Relaxed point defects in Ba3CuZrScO7 (P4/nmm)

Each is one defect in a periodic cell, named by the atoms that it adds and removes. Nearby atoms may have rearranged, and its site needn't be the most stable one. Unless it was free, the lattice is the bulk crystal's, which may come from another functional.

Cu in place of one O atom (Ba24Cu9O55Sc8Zr8, charge -1), loosely relaxed in r2SCAN:
104
Lattice="11.8009 0 0 0 11.8009 0 0 0 12.1531" pbc="T T T"
Cu 1.099 1.094 0.012
Cu 7.375 1.468 0.031
Cu 4.43 4.427 0.037
Cu 10.301 4.42 0.004
Cu 1.47 7.377 0.029
Cu 7.372 7.371 0.037
Cu 4.423 10.301 0.004
Cu 10.312 10.312 0.01
Cu 2.697 2.704 0.226
O 7.374 1.449 1.828
O 10.275 4.475 1.786
O 4.611 4.609 1.849
O 1.449 7.377 1.826
O 7.359 7.358 1.836
O 10.236 10.235 1.804
O 4.476 10.276 1.786
Ba 10.263 1.434 2.118
Ba 7.344 4.438 2.136
Ba 4.437 7.342 2.138
Ba 10.294 7.37 2.144
Ba 1.435 10.264 2.115
Ba 7.373 10.291 2.136
Ba 4.529 1.405 2.15
Ba 1.404 4.542 2.166
O 2.915 0.008 3.828
O 0.008 2.914 3.827
O 2.913 2.911 3.757
O 0.012 0.01 3.87
O 5.892 2.92 3.974
O 8.829 2.941 3.96
Sc 4.408 4.409 3.984
Sc 10.306 4.413 3.995
O 2.923 5.893 3.976
O 8.83 5.891 3.968
O 11.77 5.918 3.998
O 2.941 8.828 3.959
O 5.893 8.831 3.966
O 8.832 8.834 3.954
O 11.792 8.838 3.969
Sc 4.413 10.304 3.994
Sc 10.313 10.312 3.995
O 5.917 11.772 3.994
O 8.837 11.789 3.969
Zr 1.469 1.468 4.109
Zr 7.377 1.463 4.071
O 5.897 5.896 4.056
Zr 1.464 7.374 4.069
Zr 7.364 7.362 4.074
O 1.504 1.508 6.055
Ba 4.447 1.459 6.131
O 7.377 1.472 6.102
Ba 10.287 1.457 6.115
O 4.349 4.344 6.099
Ba 7.352 4.419 6.101
O 10.316 4.382 6.088
Ba 1.462 4.451 6.129
Ba 4.416 7.348 6.101
O 1.47 7.38 6.1
O 7.396 7.399 6.101
Ba 10.305 7.359 6.097
Ba 1.461 10.289 6.116
O 4.388 10.312 6.087
Ba 7.363 10.307 6.102
O 10.298 10.295 6.085
Zr 10.31 4.409 8.138
Zr 4.409 10.309 8.138
Zr 10.31 10.309 8.134
O 11.771 11.769 8.105
Sc 1.454 1.453 8.212
Sc 7.367 1.463 8.209
O 5.881 2.933 8.224
O 8.838 2.944 8.245
O 11.776 2.945 8.189
Zr 4.413 4.413 8.161
O 2.934 5.881 8.222
O 5.892 5.888 8.156
O 8.841 5.885 8.237
O 11.773 5.894 8.216
Sc 1.465 7.366 8.207
Sc 7.366 7.366 8.18
O 2.944 8.839 8.245
O 5.884 8.839 8.237
O 11.782 8.839 8.232
O 2.947 11.776 8.187
O 5.893 11.773 8.216
O 8.84 11.782 8.232
O 2.945 2.942 8.28
O 8.841 8.839 8.252
Ba 1.452 4.388 10.046
Ba 4.427 7.333 10.049
Ba 10.313 7.364 10.047
Ba 7.364 10.312 10.043
Ba 10.345 1.436 10.058
Ba 4.388 1.451 10.052
Ba 7.334 4.427 10.051
Ba 1.437 10.34 10.06
O 1.324 1.315 10.238
O 4.526 4.527 10.344
O 7.345 1.455 10.403
O 10.325 4.41 10.363
O 1.459 7.344 10.401
O 7.356 7.355 10.403
O 4.408 10.325 10.363
O 10.313 10.315 10.352

Cu in place of one O atom (Ba24Cu9O55Sc8Zr8, charge +2, atomic moments summing to 0.4 μB), loosely relaxed in r2SCAN:
104
Lattice="11.8009 0 0 0 11.8009 0 0 0 12.1531" pbc="T T T"
Cu 7.453 1.479 0.024
Cu 7.374 7.375 0.047
Cu 1.477 7.455 0.024
Cu 10.328 10.33 0.018
Cu 3.036 3.038 1.694
O 7.478 1.424 1.824
O 1.707 1.709 1.772
O 4.35 4.354 1.761
O 10.179 4.453 1.784
O 7.379 7.38 1.848
O 1.423 7.48 1.824
O 4.45 10.181 1.783
O 10.303 10.306 1.806
Ba 4.781 1.027 2.022
Ba 1.026 4.784 2.022
Ba 10.277 1.491 2.139
Ba 7.376 4.406 2.142
Ba 4.404 7.378 2.144
Ba 1.489 10.278 2.138
Ba 10.248 7.452 2.168
Ba 7.45 10.249 2.168
O 0.071 0.072 3.861
O 3.04 0.109 3.884
O 5.816 2.846 3.905
O 0.107 3.041 3.884
O 2.845 5.818 3.906
O 5.853 5.854 3.931
O 8.903 0.034 3.978
Zr 1.472 1.474 4.012
O 8.845 2.938 3.97
Sc 4.437 4.438 4.002
O 8.785 5.869 3.985
O 11.691 6.006 3.974
O 2.935 8.848 3.971
O 5.867 8.787 3.985
O 8.84 8.842 3.987
O 0.033 8.904 3.978
Sc 10.333 10.335 4.033
O 6.004 11.693 3.975
Zr 7.395 1.461 4.103
Sc 10.274 4.44 4.076
Zr 1.46 7.397 4.104
Zr 7.353 7.355 4.087
Sc 4.438 10.276 4.076
O 1.593 1.594 6.004
O 4.313 4.314 6.039
Ba 4.47 1.418 6.141
O 7.383 1.474 6.11
O 10.309 4.412 6.118
Ba 1.416 4.471 6.14
O 1.472 7.385 6.11
Ba 4.419 7.383 6.149
O 7.358 7.36 6.105
Ba 10.305 7.387 6.133
O 4.411 10.311 6.118
Ba 7.386 10.305 6.132
O 10.348 10.349 6.102
Ba 10.307 1.478 6.153
Ba 7.382 4.421 6.15
Ba 1.476 10.307 6.154
Zr 4.406 4.407 8.113
O 0.005 0.007 8.175
Sc 1.484 1.485 8.174
Sc 7.377 1.472 8.224
O 5.888 2.951 8.219
O 8.853 2.95 8.244
O 11.799 2.955 8.22
Zr 10.317 4.424 8.177
O 2.949 5.888 8.219
O 5.881 5.883 8.171
O 8.847 5.892 8.246
O 11.788 5.898 8.248
Sc 1.471 7.378 8.224
Sc 7.37 7.37 8.205
O 5.892 8.848 8.246
O 2.95 8.853 8.244
O 8.856 8.857 8.245
O 11.798 8.86 8.248
Zr 4.423 10.318 8.176
Zr 10.33 10.33 8.153
O 2.954 11.799 8.22
O 5.897 11.79 8.247
O 8.858 11.798 8.247
O 2.948 2.949 8.28
Ba 10.35 1.466 10.048
Ba 7.344 4.433 10.046
Ba 4.431 7.346 10.047
Ba 1.464 10.351 10.048
Ba 4.419 1.488 10.051
Ba 1.486 4.421 10.052
Ba 10.318 7.383 10.061
Ba 7.382 10.319 10.061
O 4.455 4.457 10.325
O 1.431 1.433 10.361
O 7.367 1.49 10.405
O 10.321 4.415 10.37
O 1.489 7.369 10.406
O 7.358 7.359 10.412
O 4.414 10.323 10.37
O 10.349 10.351 10.376
Cu 1.563 1.566 12.129
Cu 4.39 4.395 12.109
Cu 10.22 4.431 12.148
Cu 4.429 10.222 12.147

Cu in place of one O atom (Ba24Cu9O55Sc8Zr8, charge -2, atomic moments summing to 0.3 μB), relaxed in r2SCAN:
104
Lattice="11.8009 0 0 0 11.8009 0 0 0 12.1531" pbc="T T T"
Cu 1.113 1.108 0.034
Cu 7.367 1.462 0.035
Cu 4.425 4.426 0.032
Cu 10.303 4.431 0.007
Cu 1.463 7.366 0.035
Cu 7.366 7.365 0.039
Cu 4.431 10.302 0.006
Cu 10.318 10.317 0.009
Cu 2.714 2.711 0.171
O 7.371 1.439 1.837
O 10.267 4.492 1.798
O 1.44 7.369 1.837
O 7.353 7.352 1.841
O 10.238 10.237 1.805
O 4.493 10.266 1.797
O 4.609 4.609 1.857
Ba 4.517 1.416 2.146
Ba 10.257 1.45 2.102
Ba 7.338 4.429 2.136
Ba 1.416 4.516 2.145
Ba 4.429 7.338 2.135
Ba 10.29 7.373 2.142
Ba 1.449 10.257 2.102
Ba 7.374 10.289 2.142
O 2.914 0.002 3.843
O 0.003 2.913 3.843
O 2.913 2.912 3.775
O 0.011 0.011 3.871
O 5.898 2.924 3.987
O 8.828 2.941 3.963
Sc 4.41 4.41 3.98
Sc 10.301 4.414 3.994
O 2.924 5.896 3.988
O 8.829 5.893 3.974
O 11.766 5.921 4.01
O 2.942 8.827 3.963
O 5.894 8.829 3.973
O 8.833 8.832 3.953
O 11.79 8.839 3.974
Sc 4.414 10.301 3.993
Sc 10.312 10.312 3.991
O 5.921 11.766 4.01
O 8.84 11.789 3.974
Zr 1.471 1.47 4.112
Zr 7.378 1.462 4.071
O 5.897 5.898 4.065
Zr 1.462 7.378 4.071
Zr 7.363 7.363 4.073
O 1.506 1.506 6.055
Ba 4.449 1.464 6.128
O 7.386 1.472 6.103
Ba 10.288 1.462 6.115
O 4.347 4.346 6.097
Ba 1.465 4.449 6.128
Ba 7.347 4.412 6.099
O 10.305 4.385 6.089
Ba 4.412 7.347 6.1
O 1.472 7.386 6.103
O 7.403 7.404 6.101
Ba 10.31 7.36 6.096
Ba 1.462 10.287 6.115
O 4.387 10.304 6.088
Ba 7.361 10.309 6.096
O 10.289 10.288 6.082
Zr 10.304 4.409 8.14
O 5.892 5.889 8.146
Zr 4.41 10.303 8.139
Zr 10.312 10.311 8.132
O 11.769 11.768 8.084
Sc 1.452 1.452 8.214
Sc 7.37 1.463 8.211
O 5.885 2.935 8.219
O 8.835 2.947 8.243
O 11.773 2.949 8.172
Zr 4.411 4.411 8.161
O 2.936 5.885 8.218
O 8.838 5.887 8.23
O 11.765 5.9 8.203
Sc 1.463 7.37 8.211
Sc 7.365 7.365 8.18
O 2.947 8.835 8.241
O 5.887 8.836 8.231
O 11.779 8.838 8.23
O 2.95 11.773 8.168
O 5.901 11.764 8.203
O 8.839 11.779 8.229
O 2.943 2.943 8.273
O 8.84 8.84 8.252
Ba 4.382 1.441 10.062
Ba 10.364 1.449 10.068
Ba 1.443 4.382 10.063
Ba 7.336 4.419 10.064
Ba 4.419 7.336 10.063
Ba 10.309 7.366 10.053
Ba 7.367 10.308 10.052
Ba 1.451 10.362 10.068
O 1.305 1.301 10.219
O 4.538 4.54 10.327
O 10.318 10.32 10.347
O 7.347 1.443 10.399
O 10.316 4.429 10.356
O 1.445 7.348 10.4
O 7.354 7.353 10.399
O 4.427 10.317 10.355

Cu in place of one Ba atom (Ba23Cu9O56Sc8Zr8, charge -1), loosely relaxed in r2SCAN:
104
Lattice="11.8009 0 0 0 11.8009 0 0 0 12.1531" pbc="T T T"
Cu 1.402 1.447 0.01
Cu 7.448 1.502 0.01
Cu 1.477 7.365 0.001
Cu 7.376 7.387 0.001
O 1.267 1.402 1.792
O 7.585 1.55 1.792
O 10.334 4.42 1.764
O 4.494 4.667 1.761
O 1.48 7.36 1.793
O 7.372 7.392 1.793
O 4.359 10.083 1.76
O 10.316 10.331 1.762
Ba 10.328 1.475 2.094
Ba 1.531 4.378 2.067
Ba 7.367 4.435 2.068
Ba 4.425 7.375 2.09
Ba 10.327 7.376 2.113
Ba 1.483 10.314 2.064
Ba 7.321 10.37 2.072
Cu 4.424 1.474 3.204
O 5.74 0.162 3.711
O 3.111 2.788 3.712
O 0.13 3.033 3.947
Sc 4.459 4.416 3.909
O 8.791 5.855 3.905
O 11.747 5.955 3.908
O 8.906 8.794 3.91
O 0.061 8.897 3.907
Sc 4.392 10.333 3.908
O 8.722 11.719 3.945
O 11.699 0.09 3.983
Zr 1.495 1.434 3.954
Zr 7.356 1.516 3.955
O 8.955 2.857 3.983
O 6.111 3.167 3.981
Sc 10.34 4.419 3.964
O 2.853 5.785 3.951
O 5.822 6.019 3.982
Zr 1.478 7.356 4.014
Zr 7.373 7.393 4.014
O 3.028 8.733 3.982
O 5.998 8.965 3.953
Sc 10.311 10.33 3.963
O 2.739 11.583 3.978
O 7.308 1.432 6.034
O 1.544 1.517 6.033
Ba 10.325 1.477 6.035
Ba 7.39 4.438 6.042
Ba 4.425 7.373 6.044
Ba 10.329 7.374 6.037
Ba 1.475 4.413 6.057
O 4.389 4.371 6.064
O 10.339 4.451 6.074
O 1.45 7.359 6.065
O 7.405 7.392 6.066
Ba 1.465 10.312 6.051
Ba 7.375 10.339 6.054
O 10.311 10.301 6.072
O 4.462 10.376 6.063
Ba 4.424 1.472 6.213
Sc 1.478 1.476 8.141
Sc 7.374 1.472 8.141
Zr 4.422 4.425 8.105
Zr 10.328 4.425 8.105
Zr 4.427 10.326 8.103
Zr 10.326 10.325 8.104
O 2.97 0.012 8.226
O 8.863 0.004 8.21
O 5.882 2.939 8.224
O 11.79 2.944 8.208
O 8.841 2.965 8.197
O 0.005 5.885 8.235
O 2.964 5.905 8.222
O 5.905 5.883 8.203
O 8.875 5.914 8.233
Sc 1.473 7.373 8.151
Sc 7.377 7.377 8.152
O 5.887 8.847 8.22
O 11.775 8.835 8.231
O 2.95 8.864 8.205
O 8.845 8.865 8.234
O 0.008 11.787 8.197
O 2.956 2.951 8.251
O 5.896 11.798 8.251
Ba 10.326 1.477 10.017
Ba 1.477 4.415 10.02
Ba 7.371 4.419 10.017
Ba 4.427 7.373 10.035
Ba 10.328 7.374 10.041
Ba 1.48 10.33 10.007
Ba 7.374 10.335 10.024
Ba 4.425 1.475 10.151
O 10.322 4.408 10.345
O 4.423 10.34 10.349
O 10.33 10.341 10.343
O 1.482 1.47 10.378
O 7.367 1.477 10.378
O 4.429 4.41 10.35
O 1.484 7.378 10.375
O 7.368 7.373 10.375
Cu 10.33 4.422 12.135
Cu 4.451 4.499 12.145
Cu 4.402 10.255 12.144
Cu 10.321 10.33 12.133

Cu in place of one Sc atom (Ba24Cu9O56Sc7Zr8, charge -2), relaxed in r2SCAN:
104
Lattice="11.8009 0 0 0 11.8009 0 0 0 12.1531" pbc="T T T"
Cu 7.376 7.373 0.013
Cu 1.475 1.473 0.089
O 7.376 1.472 1.792
O 4.429 4.427 1.768
O 10.322 4.429 1.769
O 1.475 7.372 1.792
O 7.376 7.373 1.8
O 4.43 10.321 1.77
O 10.323 10.321 1.768
O 1.477 1.471 1.864
Ba 4.434 1.473 2.125
Ba 10.318 1.473 2.125
Ba 1.475 4.432 2.124
Ba 7.377 4.417 2.12
Ba 4.419 7.374 2.119
Ba 10.333 7.373 2.119
Ba 1.475 10.315 2.126
Ba 7.376 10.331 2.119
O 5.912 -0.001 3.916
O 5.911 2.948 3.919
O 8.841 2.948 3.914
O 2.957 2.955 3.917
O 11.795 2.955 3.918
O 0.001 5.909 3.915
O 2.95 5.909 3.919
O 5.907 5.906 3.912
O 8.845 5.905 3.917
O 0 8.838 3.919
O 2.95 8.838 3.914
O 5.908 8.843 3.917
O 8.844 8.843 3.912
O 2.957 11.792 3.922
O 8.84 11.799 3.919
O 11.794 11.792 3.918
Zr 1.475 1.473 4.009
Sc 4.425 4.423 3.992
Sc 10.327 4.423 3.991
Zr 7.376 7.373 4.036
Sc 4.424 10.325 3.991
Sc 10.327 10.325 3.992
Zr 7.377 1.474 4.061
Zr 1.476 7.373 4.061
O 1.473 1.475 5.98
Ba 4.33 1.475 6.136
O 7.376 1.474 6.078
Ba 10.425 1.472 6.137
Ba 1.477 4.325 6.137
O 4.449 4.446 6.068
Ba 7.376 4.412 6.092
O 10.304 4.445 6.068
O 1.475 7.374 6.078
Ba 4.414 7.373 6.094
O 7.376 7.374 6.068
Ba 10.338 7.374 6.094
O 4.447 10.302 6.068
Ba 7.377 10.335 6.096
O 10.302 10.3 6.068
Ba 1.473 10.42 6.135
Cu 1.479 1.471 8.038
Zr 4.431 4.429 8.119
Zr 10.322 4.428 8.117
Zr 4.429 10.32 8.117
Zr 10.32 10.318 8.119
Sc 7.376 1.474 8.192
O 3.006 3.004 8.199
O 5.912 2.965 8.214
O 8.842 2.963 8.217
O 11.747 3.001 8.202
O 2.967 5.911 8.214
O 5.91 5.907 8.23
O 8.843 5.906 8.235
O 11.786 5.908 8.216
Sc 1.475 7.374 8.192
Sc 7.376 7.374 8.176
O 2.964 8.841 8.217
O 5.907 8.842 8.236
O 8.842 8.84 8.231
O 11.785 8.838 8.215
O 3.001 11.747 8.202
O 11.744 11.742 8.199
O 5.909 11.785 8.216
O 8.84 11.783 8.214
Ba 4.276 1.474 9.971
Ba 10.477 1.473 9.97
Ba 1.475 4.274 9.969
Ba 7.378 4.406 10.033
Ba 4.408 7.375 10.033
Ba 10.344 7.372 10.032
Ba 7.374 10.341 10.031
Ba 1.475 10.473 9.972
O 7.374 1.472 10.375
O 4.44 4.438 10.354
O 10.314 4.436 10.354
O 1.476 7.373 10.375
O 7.375 7.373 10.39
O 4.437 10.313 10.355
O 10.311 10.309 10.354
O 1.474 1.475 10.494
Cu 4.427 4.425 12.14
Cu 10.324 4.426 12.141
Cu 4.427 10.323 12.141
Cu 10.325 10.322 12.141
Cu 7.376 1.472 12.152
Cu 1.475 7.372 12.152

Cu in place of one Zr atom (Ba24Cu9O56Sc8Zr7, charge -1, atomic moments summing to 1.9 μB), loosely relaxed in r2SCAN:
104
Lattice="11.8009 0 0 0 11.8009 0 0 0 12.1531" pbc="T T T"
Cu 7.377 1.475 0.02
Cu 1.475 7.375 0.021
Cu 7.376 7.376 0.008
Cu 4.42 10.333 -0.001
Cu 10.333 10.333 -0.001
O 1.457 1.43 1.703
O 7.375 1.474 1.808
O 4.393 4.393 1.78
O 10.357 4.395 1.779
O 1.475 7.369 1.808
O 7.376 7.376 1.795
O 4.396 10.356 1.781
O 10.356 10.356 1.781
Ba 7.376 4.402 2.112
Ba 4.404 7.376 2.116
Ba 10.349 7.375 2.115
Ba 7.376 10.347 2.117
Ba 4.293 1.471 2.168
Ba 10.459 1.471 2.166
Ba 1.474 4.298 2.17
Ba 1.474 10.46 2.162
O 8.849 -0.001 3.929
O 5.904 2.95 3.928
O 8.846 2.952 3.925
O 2.951 5.902 3.928
O 5.899 5.897 3.91
O 8.851 5.899 3.912
O 11.799 5.905 3.926
O 0 8.847 3.929
O 2.953 8.845 3.926
O 5.9 8.851 3.914
O 8.853 8.851 3.912
O 5.906 11.798 3.927
O 0.044 0.044 4.008
O 2.912 0.04 4.007
Zr 7.376 1.474 4.015
O 0.042 2.91 4.002
O 2.904 2.904 3.999
Sc 4.408 4.407 3.985
Sc 10.343 4.409 3.985
Zr 1.476 7.375 4.016
Zr 7.376 7.375 4.018
Sc 4.41 10.342 3.987
Sc 10.343 10.342 3.986
Cu 1.477 1.476 4.143
Ba 4.348 1.474 6.017
Ba 10.407 1.474 6.018
Ba 1.475 4.349 6.015
Ba 1.476 10.407 6.019
O 1.477 1.476 6.093
O 7.377 1.475 6.062
O 4.436 4.434 6.077
Ba 7.377 4.413 6.066
O 10.314 4.435 6.077
O 1.476 7.377 6.063
Ba 4.413 7.376 6.064
O 7.376 7.375 6.058
Ba 10.339 7.374 6.066
O 4.435 10.315 6.079
Ba 7.375 10.338 6.065
O 10.316 10.315 6.079
Sc 7.377 1.475 8.137
Zr 4.427 4.427 8.111
Zr 10.325 4.427 8.109
Sc 1.475 7.376 8.138
Zr 4.427 10.325 8.111
Zr 10.326 10.326 8.112
Sc 1.476 1.477 8.17
O 2.96 2.96 8.212
O 5.903 2.962 8.231
O 8.85 2.962 8.236
O 11.793 2.961 8.204
O 2.963 5.902 8.231
O 5.898 5.898 8.229
O 8.854 5.898 8.227
O 11.79 5.902 8.234
Sc 7.376 7.376 8.156
O 2.963 8.85 8.238
O 5.898 8.854 8.227
O 8.854 8.854 8.229
O 11.791 8.851 8.232
O 2.96 11.793 8.214
O 5.903 11.789 8.235
O 8.851 11.79 8.232
O 11.793 11.792 8.214
Ba 4.439 1.477 10.02
Ba 10.316 1.478 10.02
Ba 1.475 4.439 10.022
Ba 7.376 4.419 10.03
Ba 4.419 7.375 10.031
Ba 10.334 7.376 10.029
Ba 1.476 10.315 10.021
Ba 7.377 10.333 10.031
O 1.462 1.482 10.307
O 7.374 1.475 10.39
O 4.431 4.43 10.36
O 10.325 4.428 10.36
O 1.475 7.378 10.39
O 7.376 7.375 10.382
O 4.429 10.324 10.362
O 10.325 10.324 10.362
Cu 1.461 1.483 12.084
Cu 4.422 4.421 12.151
Cu 10.332 4.42 12.151

Cu in place of one Zr atom (Ba24Cu9O56Sc8Zr7, charge -2, atomic moments summing to 1 μB), loosely relaxed in r2SCAN:
104
Lattice="11.8009 0 0 0 11.8009 0 0 0 12.1531" pbc="T T T"
Cu 7.376 1.475 0.021
Cu 1.475 7.375 0.021
Cu 7.376 7.375 0.007
O 1.477 1.474 1.648
O 7.377 1.474 1.807
O 4.417 4.418 1.776
O 10.334 4.418 1.776
O 1.476 7.374 1.807
O 7.376 7.375 1.794
O 4.418 10.335 1.776
O 10.334 10.335 1.775
Ba 7.376 4.409 2.133
Ba 4.41 7.376 2.128
Ba 10.342 7.375 2.132
Ba 7.375 10.34 2.127
Ba 4.28 1.475 2.188
Ba 10.474 1.475 2.183
Ba 1.475 4.278 2.182
Ba 1.475 10.471 2.188
O 5.912 2.956 3.932
O 8.84 2.955 3.929
O 2.956 5.912 3.932
O 5.903 5.905 3.922
O 8.848 5.904 3.922
O 11.797 5.911 3.929
O 2.957 8.838 3.929
O 5.904 8.848 3.923
O 8.846 8.848 3.922
O 11.795 8.839 3.932
O 5.913 11.794 3.93
O 8.839 11.795 3.932
O 0.014 0.016 3.973
O 2.934 0.016 3.974
Zr 7.375 1.476 4.018
O 0.016 2.934 3.973
O 2.934 2.936 3.973
Sc 4.406 4.406 3.982
Sc 10.345 4.406 3.983
Zr 1.475 7.377 4.018
Zr 7.376 7.375 4.022
Sc 4.406 10.345 3.983
Sc 10.345 10.345 3.981
Cu 1.475 1.475 4.072
Ba 4.278 1.475 5.996
Ba 10.475 1.476 6
Ba 1.474 4.277 6
Ba 1.475 10.472 5.995
O 7.377 1.475 6.063
O 4.436 4.436 6.081
Ba 7.375 4.408 6.051
O 10.314 4.436 6.081
O 1.476 7.376 6.064
Ba 4.409 7.376 6.057
O 7.377 7.376 6.065
Ba 10.345 7.375 6.052
O 4.435 10.315 6.081
Ba 7.375 10.343 6.058
O 10.314 10.315 6.081
O 1.476 1.474 6.202
Sc 7.376 1.475 8.128
Zr 4.425 4.426 8.11
Zr 10.327 4.424 8.109
Sc 1.475 7.376 8.128
Zr 4.426 10.325 8.109
Zr 10.325 10.326 8.11
Sc 1.475 1.475 8.167
O 2.973 2.97 8.243
O 5.909 2.967 8.236
O 8.842 2.968 8.24
O 11.78 2.971 8.24
O 2.967 5.909 8.236
O 5.901 5.898 8.232
O 8.852 5.899 8.228
O 11.783 5.91 8.24
Sc 7.375 7.376 8.153
O 2.967 8.843 8.24
O 8.853 8.85 8.232
O 11.784 8.843 8.236
O 5.9 8.851 8.228
O 2.972 11.779 8.241
O 5.908 11.785 8.24
O 8.843 11.785 8.235
O 11.78 11.778 8.243
Ba 4.435 1.474 10.015
Ba 10.318 1.476 10.011
Ba 1.474 4.434 10.012
Ba 7.376 4.423 10.039
Ba 4.423 7.375 10.034
Ba 10.329 7.375 10.038
Ba 1.476 10.317 10.016
Ba 7.375 10.328 10.031
O 1.474 1.476 10.294
O 7.375 1.474 10.39
O 4.437 4.436 10.361
O 10.314 4.436 10.361
O 1.475 7.376 10.39
O 7.376 7.375 10.382
O 4.437 10.313 10.361
O 10.314 10.314 10.36
Cu 1.475 1.475 12.054
Cu 4.428 4.427 12.149
Cu 10.324 4.427 12.149
Cu 4.427 10.324 12.149
Cu 10.324 10.324 12.149

Sc in place of one O atom (Ba24Cu8O55Sc9Zr8, charge +1, atomic moments summing to 1 μB), relaxed in r2SCAN:
104
Lattice="11.8009 0 0 0 11.8009 0 0 0 12.1531" pbc="T T T"
Cu 7.367 1.5 0.03
Cu 4.427 4.427 0.006
Cu 1.502 7.367 0.03
Cu 7.435 7.434 0.036
Sc 11.561 11.56 1.236
O 10.168 10.169 1.641
O 7.32 1.589 1.834
O 4.462 4.462 1.792
O 10.26 4.592 1.79
O 1.589 7.32 1.834
O 7.408 7.407 1.839
O 4.593 10.26 1.789
Ba 4.503 1.484 2.11
Ba 10.022 1.977 2.135
Ba 1.484 4.503 2.11
Ba 10.353 7.388 2.134
Ba 1.977 10.022 2.135
Ba 7.388 10.353 2.135
Ba 7.318 4.518 2.152
Ba 4.518 7.317 2.152
O 0.039 0.038 3.247
O 2.884 2.884 3.824
O 8.919 0.107 3.903
O 11.789 2.935 3.867
O 0.107 8.918 3.902
O 2.936 11.788 3.867
O 5.933 0.023 3.958
Zr 1.452 1.452 4.044
O 5.86 2.936 3.977
O 8.76 3.088 4.034
Sc 4.418 4.417 4.017
O 0.023 5.933 3.958
O 2.936 5.859 3.977
O 5.92 5.919 3.957
O 8.892 5.981 3.993
O 3.088 8.76 4.034
O 5.981 8.892 3.993
O 8.906 8.906 3.998
Sc 10.358 10.358 3.998
Zr 7.358 1.507 4.098
Sc 10.33 4.521 4.082
Zr 1.507 7.358 4.098
Zr 7.412 7.412 4.082
Sc 4.521 10.33 4.082
O 1.337 1.337 5.995
O 10.488 10.487 6.013
Ba 4.444 1.478 6.132
O 7.358 1.478 6.105
Ba 1.479 4.444 6.132
O 4.425 4.424 6.089
Ba 7.363 4.456 6.123
O 10.365 4.468 6.114
O 1.478 7.358 6.105
Ba 4.456 7.363 6.123
O 7.357 7.357 6.096
Ba 10.342 7.391 6.123
Ba 7.391 10.341 6.123
O 4.469 10.364 6.114
Ba 10.269 1.539 6.153
Ba 1.539 10.269 6.154
O 2.953 2.952 8.115
Zr 4.422 4.422 8.142
O 8.863 8.862 8.06
Zr 10.339 10.338 8.092
O 5.896 0.009 8.248
O 8.862 0.006 8.174
Sc 1.47 1.469 8.207
Sc 7.371 1.483 8.217
O 5.895 2.959 8.248
O 8.852 2.971 8.222
O 11.794 2.956 8.188
Zr 10.334 4.436 8.168
O 0.009 5.896 8.249
O 2.959 5.895 8.247
O 8.858 5.903 8.238
Sc 1.483 7.371 8.217
Sc 7.385 7.385 8.185
O 0.007 8.862 8.175
O 2.972 8.851 8.222
O 5.904 8.859 8.238
Zr 4.436 10.333 8.168
O 2.956 11.794 8.187
O 5.897 5.897 8.256
O 11.795 11.795 8.315
Ba 10.334 7.373 10.017
Ba 7.373 10.334 10.017
Ba 4.389 1.484 10.062
Ba 10.325 1.474 10.074
Ba 1.484 4.388 10.062
Ba 7.374 4.434 10.061
Ba 4.433 7.374 10.06
Ba 1.475 10.325 10.073
O 10.169 10.17 10.22
O 1.585 1.584 10.289
O 7.402 1.468 10.399
O 4.396 4.396 10.365
O 10.334 4.429 10.363
O 1.47 7.402 10.399
O 7.422 7.421 10.399
O 4.429 10.335 10.363
Cu 10.056 10.057 11.979
Cu 10.31 4.531 12.149
Cu 4.531 10.31 12.149
Cu 1.402 1.404 12.15
